Relaxed crystal structures

SrPb3S4 (R-3m), relaxed in r2SCAN:
{"group": "R-3m", "cell": {"a": 4.241, "c": 41.566}, "sites": [["Sr", "3a", 0, 0, 0], ["Pb", "3b", 0, 0, 0.5], ["Pb", "6c", 0, 0, 0.2494], ["S", "6c", 0, 0, 0.1253], ["S", "6c", 0, 0, 0.3749]]}
